Relaxed structures: LaIr2GaGe

One point defect at a time was put into LaIr2GaGe: Ga-on-Ge antisite; Ga interstitial. The perfect cell has 30 atoms. Its lattice was held, and the atoms relaxed.

LaIr2GaGe (P4/nmm), relaxed in PBEsol:
{"group": "P4/nmm", "origin": 2, "cell": {"a": 4.19, "c": 10.466}, "sites": [["Ga", "2b", 0.25, 0.75, 0.5], ["Ge", "2c", 0.25, 0.25, 0.1273], ["Ir", "2a", 0.25, 0.75, 0], ["Ir", "2c", 0.25, 0.25, 0.3631], ["La", "2c", 0.25, 0.25, 0.7481]]}

A neutral Ga-on-Ge antisite in LaIr2GaGe (P4/nmm), 30-atom cell, relaxed in r2SCAN:
{"group": "Cmm2", "cell": {"a": 5.974, "b": 17.922, "c": 10.499}, "sites": [["Ga", "2a", 0, 0, 0.8714], ["Ga", "4c", 0.25, 0.25, 0.4998], ["Ga", "8f", 0.2466, 0.4155, 0.4997], ["Ge", "2b", 0, 0.5, 0.126], ["Ge", "4e", 0, 0.1662, 0.1254], ["Ge", "4e", 0, 0.3337, 0.8757], ["Ir", "2a", 0, 0, 0.6296], ["Ir", "2b", 0, 0.5, 0.3643], ["Ir", "4c", 0.25, 0.25, 0.0006], ["Ir", "4e", 0, 0.1663, 0.3635], ["Ir", "4e", 0, 0.3323, 0.638], ["Ir", "8f", 0.2494, 0.4166, 0.0015], ["La", "2a", 0, 0, 0.2508], ["La", "2b", 0, 0.5, 0.7492], ["La", "4e", 0, 0.166, 0.7497], ["La", "4e", 0, 0.3323, 0.2493]]}

A neutral Ga-on-Ge antisite in LaIr2GaGe (P4/nmm), 30-atom cell, relaxed in PBEsol:
{"group": "Cmm2", "cell": {"a": 5.925, "b": 17.775, "c": 10.466}, "sites": [["Ga", "2a", 0, 0, 0.8696], ["Ga", "4c", 0.25, 0.25, 0.5], ["Ga", "8f", 0.247, 0.4153, 0.4996], ["Ge", "2b", 0, 0.5, 0.1274], ["Ge", "4e", 0, 0.1662, 0.1263], ["Ge", "4e", 0, 0.334, 0.875], ["Ir", "2a", 0, 0, 0.6301], ["Ir", "2b", 0, 0.5, 0.364], ["Ir", "4c", 0.25, 0.25, 0.0005], ["Ir", "4e", 0, 0.1666, 0.3626], ["Ir", "4e", 0, 0.3324, 0.639], ["Ir", "8f", 0.2498, 0.4169, 0.0015], ["La", "2a", 0, 0, 0.2511], ["La", "2b", 0, 0.5, 0.7487], ["La", "4e", 0, 0.1662, 0.7498], ["La", "4e", 0, 0.3324, 0.249]]}

A neutral Ga interstitial in LaIr2GaGe (P4/nmm), 30-atom cell, relaxed in r2SCAN:
{"group": "C2", "cell": {"a": 17.922, "b": 5.974, "c": 10.499, "beta": 90.0}, "sites": [["Ga", "2b", 0, 0.0014, 0.5], ["Ga", "4c", 0.04, 0.4971, 0.5829], ["Ga", "4c", 0.1724, 0.995, 0.4709], ["Ga", "4c", 0.1747, 0.5056, 0.5052], ["Ge", "4c", 0.0803, 0.7506, 0.1339], ["Ge", "4c", 0.0849, 0.2578, 0.8768], ["Ge", "4c", 0.2498, 0.2594, 0.124], ["Ir", "2a", 0, 0.0069, 0], ["Ir", "2a", 0, 0.5018, 0], ["Ir", "4c", 0.0782, 0.719, 0.3737], ["Ir", "4c", 0.106, 0.1772, 0.645], ["Ir", "4c", 0.1658, 0.0044, 0.0079], ["Ir", "4c", 0.1661, 0.5072, 0.005], ["Ir", "4c", 0.2439, 0.7871, 0.6427], ["La", "4c", 0.0844, 0.2457, 0.2543], ["La", "4c", 0.0882, 0.7715, 0.7802], ["La", "4c", 0.2465, 0.7675, 0.2409]]}

A neutral Ga interstitial in LaIr2GaGe (P4/nmm), 30-atom cell, relaxed in PBEsol:
{"group": "C2", "cell": {"a": 17.775, "b": 5.925, "c": 10.466, "beta": 90.0}, "sites": [["Ga", "2b", 0, 0.0076, 0.5], ["Ga", "4c", 0.0392, 0.4936, 0.5854], ["Ga", "4c", 0.1737, 0.9991, 0.4642], ["Ga", "4c", 0.1743, 0.4999, 0.5041], ["Ge", "4c", 0.0802, 0.7512, 0.1352], ["Ge", "4c", 0.0847, 0.2582, 0.8737], ["Ge", "4c", 0.2494, 0.7592, 0.8749], ["Ir", "2a", 0, 0.0082, 0], ["Ir", "2a", 0, 0.501, 0], ["Ir", "4c", 0.078, 0.7211, 0.374], ["Ir", "4c", 0.1082, 0.171, 0.6433], ["Ir", "4c", 0.1655, 0.0059, 0.0081], ["Ir", "4c", 0.166, 0.5064, 0.0052], ["Ir", "4c", 0.2396, 0.7921, 0.6426], ["La", "4c", 0.0851, 0.2479, 0.2525], ["La", "4c", 0.0875, 0.7705, 0.7824], ["La", "4c", 0.2464, 0.7655, 0.2383]]}
